Relaxed structures: I-4 Zr3Te(110) on Pnma YScO3(001)

2 cells of Zr3Te(110) on 2 of YScO3(001), with [001] along [100]; the film is strained by +1.2% and −1.8% in the plane and +0.4% along its normal. The learned potential PET-MAD placed the film on the substrate, for up to three pairs of terminations. DFT then relaxed up to 6 Å on each side of the interface, with the rest of the substrate held and the rest of the film rigid, and the same atoms of each slab alone.

The interface (84 O, 28 Sc, 16 Te, 28 Y and 48 Zr atoms), relaxed in r2SCAN+rVV10:
204
Lattice="5.7148 0 0 0 15.7767 0 0 0 48" pbc="T T F"
O 2.092 0.181 6.863
O 2.09 3.762 6.859
O 2.092 8.069 6.863
O 2.09 11.65 6.859
O 0.326 5.915 7.128
O 0.326 13.804 7.128
Y 3.076 1.974 7.6
Sc 0.224 3.983 7.644
Y 2.609 5.918 7.631
Sc 0.224 7.848 7.649
Y 3.076 9.862 7.6
Sc 0.224 11.872 7.644
Y 2.609 13.807 7.631
Sc 0.224 15.736 7.649
O 5.346 1.972 7.895
O 5.346 9.86 7.895
O 4.062 4.486 8.716
O 4.067 7.343 8.718
O 4.062 12.374 8.716
O 4.067 15.231 8.718
O 1.082 4.363 9.406
O 1.086 7.458 9.406
O 1.082 12.252 9.406
O 1.086 15.346 9.406
O 2.532 1.971 9.674
O 2.532 9.86 9.674
Y 5.357 5.912 10.184
Y 5.357 13.8 10.184
Sc 2.9 3.961 10.351
Sc 2.902 7.87 10.352
Sc 2.9 11.849 10.351
Sc 2.902 15.758 10.352
Y 0.382 1.973 10.461
Y 0.382 9.862 10.461
O 3.196 5.916 11.053
O 3.196 13.805 11.053
O 4.611 0.572 11.391
O 4.612 3.376 11.39
O 4.611 8.46 11.391
O 4.612 11.264 11.39
O 1.756 0.532 12.023
O 1.756 3.413 12.023
O 1.756 8.42 12.023
O 1.756 11.301 12.023
O 0.326 5.916 12.347
O 0.326 13.805 12.347
Y 3.221 1.972 12.946
Y 3.221 9.86 12.946
Sc 0 0 13.049
Sc 0 3.944 13.049
Sc 0 7.888 13.049
Sc 0 11.832 13.049
Y 2.494 5.916 13.151
Y 2.494 13.805 13.151
O 5.389 1.972 13.751
O 5.389 9.86 13.751
O 3.959 4.476 14.074
O 3.959 7.357 14.074
O 3.959 12.364 14.074
O 3.959 15.245 14.074
O 1.102 4.476 14.732
O 1.102 7.357 14.732
O 1.102 12.364 14.732
O 1.102 15.245 14.732
O 2.531 1.972 15.055
O 2.531 9.86 15.055
Y 5.351 5.916 15.655
Y 5.351 13.805 15.655
Sc 2.857 0 15.757
Sc 2.857 3.944 15.757
Sc 2.857 7.888 15.757
Sc 2.857 11.832 15.757
Y 0.364 1.972 15.86
Y 0.364 9.86 15.86
O 3.183 5.916 16.459
O 3.183 13.805 16.459
O 4.613 0.532 16.782
O 4.613 3.413 16.782
O 4.613 8.42 16.782
O 4.613 11.301 16.782
O 1.756 0.532 17.44
O 1.756 3.413 17.44
O 1.756 8.42 17.44
O 1.756 11.301 17.44
O 0.326 5.916 17.764
O 0.326 13.805 17.764
Y 3.221 1.972 18.363
Y 3.221 9.86 18.363
Sc 0 0 18.465
Sc 0 3.944 18.465
Sc 0 7.888 18.465
Sc 0 11.832 18.465
Y 2.494 5.916 18.568
Y 2.494 13.805 18.568
O 5.389 1.972 19.168
O 5.389 9.86 19.168
O 3.959 4.476 19.491
O 3.959 7.357 19.491
O 3.959 12.364 19.491
O 3.959 15.245 19.491
O 1.117 7.356 20.137
O 1.138 15.189 20.07
O 1.104 4.477 20.159
O 1.08 12.344 20.16
O 2.561 1.981 20.483
O 2.537 9.869 20.527
Y 5.309 13.832 20.967
Sc 2.862 7.865 21.132
Sc 2.815 15.761 21.121
Sc 2.885 3.984 21.18
Y 5.429 5.941 21.18
Sc 2.796 11.861 21.196
Y 0.361 2.082 21.282
Y 0.359 9.833 21.335
O 3.238 5.932 21.845
O 3.175 13.8 21.841
O 4.613 0.587 22.11
O 4.543 11.269 22.183
O 4.612 3.475 22.343
O 4.64 8.347 22.288
O 1.611 0.549 22.726
O 1.694 3.369 22.764
O 1.737 8.388 22.811
O 1.647 11.312 23.01
O 0.264 13.872 23.072
O 0.508 5.968 23.246
Y 3.208 1.857 23.509
Y 3.317 9.764 23.586
Sc 5.676 15.761 23.815
Sc 5.398 12.085 23.863
Sc 0.184 4.034 24.024
Y 2.703 6.148 24.002
Y 2.424 13.802 23.985
Sc 0.097 7.909 24.107
O 3.771 15.487 24.464
O 5.381 10.026 24.653
O 5.196 2.075 24.86
O 3.57 12.06 24.891
O 4.339 5.021 25.026
O 3.85 7.762 25.179
Zr 1.511 10.994 25.643
Zr 3.643 3.353 26.056
Zr 3.897 15.77 26.468
Zr 0.842 1.778 26.64
Zr 1.941 8.029 26.645
Zr 4.511 9.602 26.691
Zr 4.506 6.333 26.918
Zr 4.012 12.632 26.955
Zr 1.199 14.141 27.095
Zr 1.336 4.778 27.325
Zr 1.813 10.871 28.449
Zr 4.49 2.923 28.63
Te 2.506 0.577 28.909
Te 0.027 8.474 28.956
Te 0.104 13.027 29.521
Zr 5.412 0.141 29.627
Te 3.111 5.214 29.576
Zr 2.887 8.06 29.569
Zr 2.95 13.691 29.942
Zr 0.211 5.81 30.004
Zr 1.397 2.913 30.203
Zr 4.277 10.773 30.176
Zr 4.229 3.4 31.735
Zr 1.372 11.288 31.735
Zr 3.021 0.483 31.902
Zr 0.164 8.372 31.902
Zr 2.75 6.134 32.245
Zr 5.608 14.022 32.245
Te 0.17 1.147 32.364
Te 3.027 9.035 32.364
Te 5.605 5.678 32.922
Te 2.748 13.567 32.922
Zr 1.696 3.314 33.487
Zr 4.554 11.203 33.487
Zr 4.378 7.837 34.71
Zr 1.521 15.726 34.71
Zr 4.109 1.634 34.794
Zr 1.252 9.523 34.794
Zr 4.107 4.586 35.152
Zr 1.523 6.277 35.24
Zr 1.25 12.474 35.152
Zr 4.381 14.165 35.24
Zr 1.695 2.92 36.467
Zr 4.553 10.808 36.467
Te 5.604 0.544 36.999
Te 2.746 8.432 36.999
Te 0.17 5.109 37.57
Te 3.027 12.997 37.57
Zr 2.745 0.129 37.748
Zr 5.603 8.017 37.748
Zr 3.005 5.765 38.108
Zr 0.148 13.653 38.108
Zr 4.284 2.835 38.227
Zr 1.426 10.723 38.227
Zr 1.598 3.421 39.565
Zr 4.456 11.309 39.565
Zr 0.184 0.452 39.843
Zr 3.041 8.341 39.843
Zr 5.399 6.096 40.208
Zr 2.541 13.984 40.208
Te 3.066 1.14 40.588
Te 0.208 9.029 40.588
Te 2.559 5.722 41.158
Te 5.416 13.611 41.158

The strained slab of I-4 Zr3Te(110) alone (16 Te and 48 Zr atoms), relaxed in r2SCAN+rVV10:
64
Lattice="5.7148 0 0 0 15.7767 0 0 0 28.8" pbc="T T F"
Zr 4.345 3.384 6.632
Zr 1.488 11.273 6.632
Zr 4.35 0.223 7.566
Zr 1.492 8.111 7.566
Zr 1.151 1.848 7.81
Zr 4.01 9.736 7.809
Zr 1.228 4.706 8.126
Zr 4.086 12.594 8.125
Zr 4.303 6.312 8.161
Zr 1.446 14.199 8.161
Zr 4.499 3.04 9.416
Zr 1.642 10.929 9.416
Te 2.686 0.655 9.932
Te 5.543 8.543 9.932
Te 2.965 5.211 10.527
Te 0.108 13.099 10.527
Zr 5.542 0.22 10.567
Zr 2.683 8.108 10.567
Zr 0.094 5.859 10.925
Zr 2.951 13.747 10.925
Zr 1.339 2.944 11.181
Zr 4.196 10.833 11.182
Zr 4.179 3.44 12.713
Zr 1.322 11.328 12.713
Zr 2.971 0.523 12.881
Zr 0.114 8.411 12.881
Zr 2.701 6.173 13.224
Zr 5.558 14.061 13.224
Te 0.12 1.186 13.343
Te 2.978 9.075 13.343
Te 5.556 5.718 13.9
Te 2.698 13.606 13.9
Zr 1.646 3.354 14.466
Zr 4.504 11.242 14.466
Zr 4.328 7.877 15.688
Zr 1.471 15.765 15.688
Zr 4.059 1.674 15.772
Zr 1.202 9.562 15.772
Zr 4.058 4.626 16.13
Zr 1.2 12.514 16.13
Zr 1.474 6.316 16.218
Zr 4.331 14.204 16.218
Zr 1.646 2.959 17.446
Zr 4.503 10.848 17.446
Te 5.554 0.584 17.977
Te 2.697 8.472 17.977
Te 0.12 5.149 18.548
Te 2.977 13.037 18.548
Zr 2.696 0.169 18.727
Zr 5.553 8.057 18.727
Zr 2.955 5.804 19.086
Zr 0.098 13.692 19.086
Zr 4.234 2.874 19.205
Zr 1.376 10.762 19.205
Zr 1.549 3.46 20.543
Zr 4.406 11.348 20.543
Zr 0.134 0.492 20.821
Zr 2.992 8.38 20.821
Zr 5.349 6.135 21.187
Zr 2.491 14.024 21.187
Te 3.016 1.18 21.566
Te 0.159 9.068 21.566
Te 2.509 5.762 22.136
Te 5.366 13.65 22.136

The interface (84 O, 28 Sc, 16 Te, 28 Y and 48 Zr atoms), relaxed in r2SCAN+rVV10:
204
Lattice="5.7148 0 0 0 15.7767 0 0 0 48" pbc="T T F"
O 2.09 3.762 7.049
O 2.09 11.65 7.049
O 2.092 0.181 7.052
O 2.092 8.069 7.052
O 0.326 5.915 7.318
O 0.326 13.804 7.318
Y 3.076 1.974 7.789
Sc 0.224 3.983 7.833
Y 2.609 5.918 7.821
Sc 0.224 7.848 7.839
Y 3.076 9.862 7.789
Sc 0.224 11.872 7.833
Y 2.609 13.807 7.821
Sc 0.224 15.736 7.839
O 5.346 1.972 8.085
O 5.346 9.86 8.085
O 4.062 4.486 8.906
O 4.067 7.343 8.908
O 4.062 12.374 8.906
O 4.067 15.231 8.908
O 1.082 4.363 9.596
O 1.086 7.458 9.596
O 1.082 12.252 9.596
O 1.086 15.346 9.596
O 2.532 1.971 9.864
O 2.532 9.86 9.864
Y 5.357 5.912 10.374
Y 5.357 13.8 10.374
Sc 2.9 3.961 10.541
Sc 2.902 7.87 10.541
Sc 2.9 11.849 10.541
Sc 2.902 15.758 10.541
Y 0.382 1.973 10.651
Y 0.382 9.862 10.651
O 3.196 5.916 11.242
O 3.196 13.805 11.242
O 4.611 0.572 11.581
O 4.612 3.376 11.58
O 4.611 8.46 11.581
O 4.612 11.264 11.58
O 1.756 0.532 12.213
O 1.756 3.413 12.213
O 1.756 8.42 12.213
O 1.756 11.301 12.213
O 0.326 5.916 12.536
O 0.326 13.805 12.536
Y 3.221 1.972 13.136
Y 3.221 9.86 13.136
Sc 0 0 13.238
Sc 0 3.944 13.238
Sc 0 7.888 13.238
Sc 0 11.832 13.238
Y 2.494 5.916 13.341
Y 2.494 13.805 13.341
O 5.389 1.972 13.94
O 5.389 9.86 13.94
O 3.959 4.476 14.264
O 3.959 7.357 14.264
O 3.959 12.364 14.264
O 3.959 15.245 14.264
O 1.102 4.476 14.921
O 1.102 7.357 14.921
O 1.102 12.364 14.921
O 1.102 15.245 14.921
O 2.531 1.972 15.245
O 2.531 9.86 15.245
Y 5.351 5.916 15.844
Y 5.351 13.805 15.844
Sc 2.857 0 15.947
Sc 2.857 3.944 15.947
Sc 2.857 7.888 15.947
Sc 2.857 11.832 15.947
Y 0.364 1.972 16.049
Y 0.364 9.86 16.049
O 3.183 5.916 16.649
O 3.183 13.805 16.649
O 4.613 0.532 16.972
O 4.613 3.413 16.972
O 4.613 8.42 16.972
O 4.613 11.301 16.972
O 1.756 0.532 17.63
O 1.756 3.413 17.63
O 1.756 8.42 17.63
O 1.756 11.301 17.63
O 0.326 5.916 17.953
O 0.326 13.805 17.953
Y 3.221 1.972 18.553
Y 3.221 9.86 18.553
Sc 0 0 18.655
Sc 0 3.944 18.655
Sc 0 7.888 18.655
Sc 0 11.832 18.655
Y 2.494 5.916 18.758
Y 2.494 13.805 18.758
O 5.389 1.972 19.357
O 5.389 9.86 19.357
O 3.959 4.476 19.68
O 3.959 7.357 19.68
O 3.959 12.364 19.68
O 3.959 15.245 19.68
O 1.111 4.469 20.331
O 1.16 15.194 20.267
O 1.082 7.36 20.351
O 1.081 12.345 20.351
O 2.534 1.984 20.661
O 2.528 9.865 20.677
Y 5.337 13.877 21.164
Y 5.379 5.839 21.31
Sc 2.849 7.871 21.331
Sc 2.832 0.043 21.359
Sc 2.878 3.932 21.395
Sc 2.824 11.847 21.352
Y 0.37 2.084 21.524
Y 0.349 9.819 21.45
O 3.188 5.939 22.019
O 3.225 13.792 22.056
O 4.661 0.5 22.239
O 4.636 3.501 22.429
O 4.577 8.456 22.415
O 4.536 11.243 22.432
O 1.727 0.541 23.018
O 1.702 3.436 23.019
O 1.633 8.441 23.007
O 1.721 11.322 23.084
O 0.412 13.828 23.284
O 0.316 5.916 23.483
Y 3.194 9.782 23.883
Sc 5.661 11.933 23.92
Sc 5.603 15.743 23.92
Y 3.213 2.035 24.051
Sc 5.695 7.779 24.078
Y 2.569 13.847 24.127
Y 2.72 5.962 24.185
Sc 0.047 3.926 24.338
O 5.514 1.892 24.687
O 3.75 15.492 24.816
O 3.795 7.793 24.882
O 3.741 4.174 24.956
O 5.042 10.239 25.078
O 4.349 12.901 25.317
Zr 0.894 1.416 26.556
Zr 2.57 3.926 26.804
Zr 4.52 8.78 26.759
Zr 5.457 11.758 26.757
Zr 4.28 14.575 26.784
Te 1.667 9.529 27.059
Zr 1.128 6.631 27.339
Te 3.87 1.518 27.512
Te 1.34 14.187 27.535
Te 4.024 6.167 27.79
Zr 3.024 11.709 28.388
Zr 5.646 3.747 28.465
Zr 5.664 0.45 29.594
Zr 2.826 8.43 29.586
Zr 5.44 10.103 29.61
Zr 2.36 2.243 29.811
Zr 5.469 13.084 29.936
Zr 2.447 5.153 30.065
Zr 5.63 6.853 30.128
Zr 2.83 14.723 30.061
Zr 2.996 11.408 31.302
Zr 0.047 3.481 31.42
Te 4.023 1.146 31.899
Te 1.165 9.035 31.899
Te 4.305 5.678 32.443
Te 1.448 13.566 32.443
Zr 1.167 0.689 32.57
Zr 4.025 8.578 32.57
Zr 1.44 6.339 32.917
Zr 4.297 14.228 32.917
Zr 2.647 3.428 33.08
Zr 5.505 11.316 33.08
Zr 5.507 4.007 34.669
Zr 2.65 11.896 34.669
Zr 4.299 1.091 34.837
Zr 1.442 8.979 34.837
Zr 4.029 6.741 35.179
Zr 1.171 14.629 35.179
Te 1.448 1.754 35.298
Te 4.305 9.642 35.298
Te 1.169 6.286 35.856
Te 4.026 14.174 35.856
Zr 2.974 3.921 36.422
Zr 0.117 11.81 36.422
Zr 2.783 0.548 37.602
Zr 5.64 8.436 37.602
Zr 5.393 2.227 37.724
Zr 2.536 10.115 37.724
Zr 5.455 5.183 38.178
Zr 2.797 6.833 38.179
Zr 2.598 13.072 38.178
Zr 5.655 14.722 38.179
Zr 2.956 3.595 39.359
Zr 0.099 11.483 39.359
Te 1.271 1.173 40.037
Te 4.128 9.062 40.037
Zr 4.123 0.625 40.264
Zr 1.265 8.514 40.264
Zr 4.24 6.294 40.776
Zr 1.383 14.183 40.776
Te 1.413 5.667 40.938
Te 4.271 13.556 40.938
Zr 5.332 3.357 40.968
Zr 2.474 11.246 40.968

The strained slab of I-4 Zr3Te(110) alone (16 Te and 48 Zr atoms), relaxed in r2SCAN+rVV10:
64
Lattice="5.7148 0 0 0 15.7767 0 0 0 28" pbc="T T F"
Te 4.329 1.668 6.939
Te 1.472 9.556 6.939
Zr 2.565 3.978 7.011
Zr 5.423 11.866 7.011
Zr 1.432 1.143 7.15
Zr 4.29 9.031 7.15
Zr 1.301 6.71 7.566
Zr 4.159 14.598 7.566
Te 4.185 6.204 7.771
Te 1.328 14.093 7.771
Zr 0.102 3.77 8.509
Zr 2.959 11.659 8.509
Zr 5.666 0.536 9.697
Zr 2.571 2.217 9.745
Zr 2.808 8.424 9.697
Zr 5.428 10.105 9.745
Zr 2.574 5.181 10.123
Zr 5.431 13.069 10.124
Zr 5.657 6.842 10.252
Zr 2.8 14.73 10.252
Zr 0.141 3.47 11.498
Zr 2.999 11.358 11.498
Te 4.048 1.12 12.024
Te 1.19 9.009 12.024
Te 4.33 5.652 12.567
Te 1.473 13.541 12.567
Zr 1.192 0.663 12.694
Zr 4.05 8.552 12.694
Zr 1.465 6.313 13.042
Zr 4.322 14.202 13.042
Zr 2.672 3.402 13.205
Zr 5.53 11.29 13.205
Zr 5.532 3.982 14.794
Zr 2.675 11.87 14.794
Zr 4.324 1.065 14.961
Zr 1.467 8.953 14.961
Zr 4.053 6.715 15.304
Zr 1.196 14.603 15.304
Te 1.473 1.728 15.423
Te 4.33 9.617 15.423
Te 1.194 6.26 15.98
Te 4.051 14.148 15.98
Zr 3 3.896 16.547
Zr 0.142 11.784 16.547
Zr 2.808 0.522 17.726
Zr 5.665 8.411 17.726
Zr 5.418 2.201 17.849
Zr 2.561 10.089 17.849
Zr 5.48 5.157 18.303
Zr 2.822 6.807 18.304
Zr 2.623 13.046 18.303
Zr 5.68 14.696 18.304
Zr 2.981 3.569 19.484
Zr 0.124 11.457 19.484
Te 1.296 1.148 20.162
Te 4.153 9.036 20.162
Zr 4.148 0.6 20.388
Zr 1.29 8.488 20.388
Zr 4.266 6.268 20.9
Zr 1.408 14.157 20.9
Zr 5.357 3.332 21.093
Te 1.438 5.641 21.062
Zr 2.499 11.22 21.093
Te 4.296 13.53 21.062

The interface (84 O, 28 Sc, 16 Te, 28 Y and 48 Zr atoms), relaxed in r2SCAN+rVV10:
204
Lattice="5.7148 0 0 0 15.7767 0 0 0 48" pbc="T T F"
O 2.092 0.181 6.665
O 2.09 3.762 6.662
O 2.092 8.069 6.665
O 2.09 11.65 6.662
O 0.326 5.915 6.931
O 0.326 13.804 6.931
Y 3.076 1.974 7.402
Sc 0.224 3.983 7.446
Y 2.609 5.918 7.434
Y 3.076 9.862 7.402
Sc 0.224 11.872 7.446
Y 2.609 13.807 7.434
Sc 0.224 7.848 7.451
Sc 0.224 15.736 7.451
O 5.346 1.972 7.698
O 5.346 9.86 7.698
O 4.062 4.486 8.518
O 4.067 7.343 8.521
O 4.062 12.374 8.518
O 4.067 15.231 8.521
O 1.082 4.363 9.209
O 1.086 7.458 9.208
O 1.082 12.252 9.209
O 1.086 15.346 9.208
O 2.532 1.971 9.476
O 2.532 9.86 9.476
Y 5.357 5.912 9.987
Y 5.357 13.8 9.987
Sc 2.9 3.961 10.153
Sc 2.902 7.87 10.154
Sc 2.9 11.849 10.153
Sc 2.902 15.758 10.154
Y 0.382 1.973 10.264
Y 0.382 9.862 10.264
O 3.196 5.916 10.855
O 3.196 13.805 10.855
O 4.611 0.572 11.193
O 4.612 3.376 11.193
O 4.611 8.46 11.193
O 4.612 11.264 11.193
O 1.756 0.532 11.826
O 1.756 3.413 11.826
O 1.756 8.42 11.826
O 1.756 11.301 11.826
O 0.326 5.916 12.149
O 0.326 13.805 12.149
Y 3.221 1.972 12.748
Y 3.221 9.86 12.748
Sc 0 0 12.851
Sc 0 3.944 12.851
Sc 0 7.888 12.851
Sc 0 11.832 12.851
Y 2.494 5.916 12.953
Y 2.494 13.805 12.953
O 5.389 1.972 13.553
O 5.389 9.86 13.553
O 3.959 4.476 13.876
O 3.959 7.357 13.876
O 3.959 12.364 13.876
O 3.959 15.245 13.876
O 1.102 4.476 14.534
O 1.102 7.357 14.534
O 1.102 12.364 14.534
O 1.102 15.245 14.534
O 2.531 1.972 14.857
O 2.531 9.86 14.857
Y 5.351 5.916 15.457
Y 5.351 13.805 15.457
Sc 2.857 0 15.559
Sc 2.857 3.944 15.559
Sc 2.857 7.888 15.559
Sc 2.857 11.832 15.559
Y 0.364 1.972 15.662
Y 0.364 9.86 15.662
O 3.183 5.916 16.262
O 3.183 13.805 16.262
O 4.613 0.532 16.585
O 4.613 3.413 16.585
O 4.613 8.42 16.585
O 4.613 11.301 16.585
O 1.756 0.532 17.243
O 1.756 3.413 17.243
O 1.756 8.42 17.243
O 1.756 11.301 17.243
O 0.326 5.916 17.566
O 0.326 13.805 17.566
Y 3.221 1.972 18.165
Y 3.221 9.86 18.165
Sc 0 0 18.268
Sc 0 3.944 18.268
Sc 0 7.888 18.268
Sc 0 11.832 18.268
Y 2.494 5.916 18.37
Y 2.494 13.805 18.37
O 5.389 1.972 18.97
O 5.389 9.86 18.97
O 3.959 4.476 19.293
O 3.959 7.357 19.293
O 3.959 12.364 19.293
O 3.959 15.245 19.293
O 1.182 4.518 19.891
O 1.108 7.375 19.935
O 1.153 15.218 19.913
O 1.084 12.342 19.96
O 2.525 1.959 20.331
O 2.532 9.871 20.281
Y 5.363 5.885 20.843
Y 5.333 13.848 20.848
Sc 2.834 7.907 20.944
Sc 2.861 0.021 20.963
Sc 2.873 3.929 20.967
Sc 2.817 11.812 20.961
Y 0.348 9.879 21.095
Y 0.325 1.94 21.167
O 3.178 5.943 21.586
O 3.14 13.77 21.591
O 4.829 3.742 21.718
O 4.769 0.179 21.786
O 4.585 8.491 22.011
O 4.532 11.263 22.107
O 1.639 8.463 22.622
O 1.822 3.405 22.735
O 1.609 11.299 22.673
O 1.781 0.399 22.798
O 0.362 5.979 23.05
O 0.25 13.75 23.046
Sc 5.644 3.963 23.537
O 5.189 1.958 23.647
Y 3.163 9.808 23.563
Y 2.482 13.886 23.608
Y 2.624 5.961 23.656
Sc 5.573 7.887 23.708
Sc 5.567 11.825 23.73
Sc 5.528 15.747 23.651
Y 2.999 1.953 24.015
O 3.742 7.604 24.358
O 3.939 4.351 24.572
O 5.312 9.904 24.599
O 3.579 12.126 24.599
O 3.72 15.423 24.66
Te 1.284 4.837 26.164
Te 0.732 14.055 26.262
Zr 2.84 12.009 26.491
Te 2.4 9.175 26.609
Zr 4.144 4.56 26.677
Zr 5.228 9.92 26.748
Te 5.234 1.735 26.754
Zr 3.482 15.217 26.816
Zr 2.335 2.168 27.383
Zr 0.606 7.261 27.643
Zr 5.083 12.629 28.631
Zr 0.61 15.591 28.826
Zr 3.409 7.62 28.927
Zr 2.138 4.726 29.074
Zr 1.997 10.371 29.275
Te 2.26 13.218 29.395
Zr 4.807 2.514 29.495
Te 5.008 5.343 29.49
Te 4.864 9.955 29.912
Te 1.975 2.001 30.133
Zr 3.792 15.384 30.509
Zr 0.867 7.503 30.665
Zr 0.747 4.199 31.816
Zr 3.605 12.087 31.816
Zr 3.336 5.884 31.9
Zr 0.479 13.773 31.9
Zr 0.477 0.948 32.258
Zr 3.608 2.638 32.346
Zr 3.334 8.836 32.258
Zr 0.75 10.526 32.346
Zr 0.925 7.152 33.566
Zr 3.782 15.041 33.566
Te 4.829 4.789 34.14
Te 1.972 12.677 34.14
Te 2.254 1.432 34.683
Te 5.112 9.32 34.683
Zr 1.974 4.332 34.81
Zr 4.831 12.22 34.81
Zr 5.103 2.093 35.158
Zr 2.246 9.982 35.158
Zr 3.454 7.07 35.321
Zr 0.596 14.958 35.321
Zr 0.627 7.624 36.877
Zr 3.484 15.512 36.877
Zr 5.084 4.711 37.075
Zr 2.227 12.6 37.075
Zr 1.991 2.458 37.457
Te 2.233 5.337 37.499
Zr 4.848 10.347 37.457
Te 5.091 13.225 37.499
Te 4.85 2.03 38.107
Te 1.992 9.918 38.107
Zr 3.76 7.517 38.586
Zr 0.903 15.406 38.586
Zr 3.584 4.243 39.889
Zr 0.503 5.878 39.888
Zr 0.726 12.132 39.889
Zr 3.36 13.766 39.888
Zr 3.249 0.897 40.235
Zr 0.392 8.786 40.235
Zr 0.773 2.394 40.467
Zr 3.63 10.282 40.467
Zr 3.605 7.171 41.369
Zr 0.748 15.059 41.369

The strained slab of I-4 Zr3Te(110) alone (16 Te and 48 Zr atoms), relaxed in r2SCAN+rVV10:
64
Lattice="5.7148 0 0 0 15.7767 0 0 0 28.8" pbc="T T F"
Te 1.703 4.834 6.696
Te 4.56 12.722 6.696
Te 5.107 1.501 7.229
Te 2.249 9.389 7.229
Zr 4.546 4.494 7.598
Zr 1.688 12.382 7.598
Zr 2.244 2.144 7.917
Zr 5.101 10.033 7.917
Zr 0.725 7.143 8.304
Zr 3.583 15.031 8.304
Zr 3.473 7.647 9.561
Zr 0.616 15.536 9.561
Zr 2.198 4.724 9.718
Zr 5.055 12.612 9.718
Zr 4.79 2.449 10.05
Zr 1.933 10.337 10.05
Te 5.066 5.358 10.279
Te 2.209 13.246 10.279
Te 1.941 2.061 10.803
Te 4.798 9.95 10.803
Zr 0.899 7.582 11.363
Zr 3.756 15.47 11.363
Zr 0.731 4.23 12.582
Zr 3.589 12.119 12.582
Zr 3.32 5.916 12.666
Zr 0.463 13.804 12.666
Zr 0.461 0.979 13.024
Zr 3.318 8.867 13.024
Zr 3.592 2.67 13.112
Zr 0.734 10.558 13.112
Zr 0.909 7.184 14.332
Zr 3.766 15.072 14.332
Te 4.813 4.82 14.906
Te 1.956 12.709 14.906
Te 2.238 1.464 15.449
Te 5.096 9.352 15.449
Zr 1.958 4.363 15.576
Zr 4.815 12.252 15.576
Zr 5.087 2.125 15.923
Zr 2.23 10.013 15.923
Zr 3.437 7.102 16.086
Zr 0.58 14.99 16.086
Zr 0.611 7.656 17.643
Zr 3.468 15.544 17.643
Zr 5.068 4.743 17.841
Zr 2.211 12.631 17.841
Zr 1.975 2.49 18.223
Zr 4.832 10.378 18.223
Te 2.217 5.368 18.265
Te 5.075 13.257 18.265
Te 4.834 2.061 18.872
Te 1.976 9.95 18.872
Zr 3.744 7.549 19.352
Zr 0.887 15.437 19.352
Zr 3.568 4.275 20.655
Zr 0.487 5.909 20.654
Zr 0.71 12.163 20.655
Zr 3.344 13.798 20.654
Zr 3.233 0.929 21.001
Zr 0.376 8.817 21.001
Zr 0.757 2.425 21.232
Zr 3.614 10.314 21.232
Zr 3.589 7.203 22.134
Zr 0.732 15.091 22.134
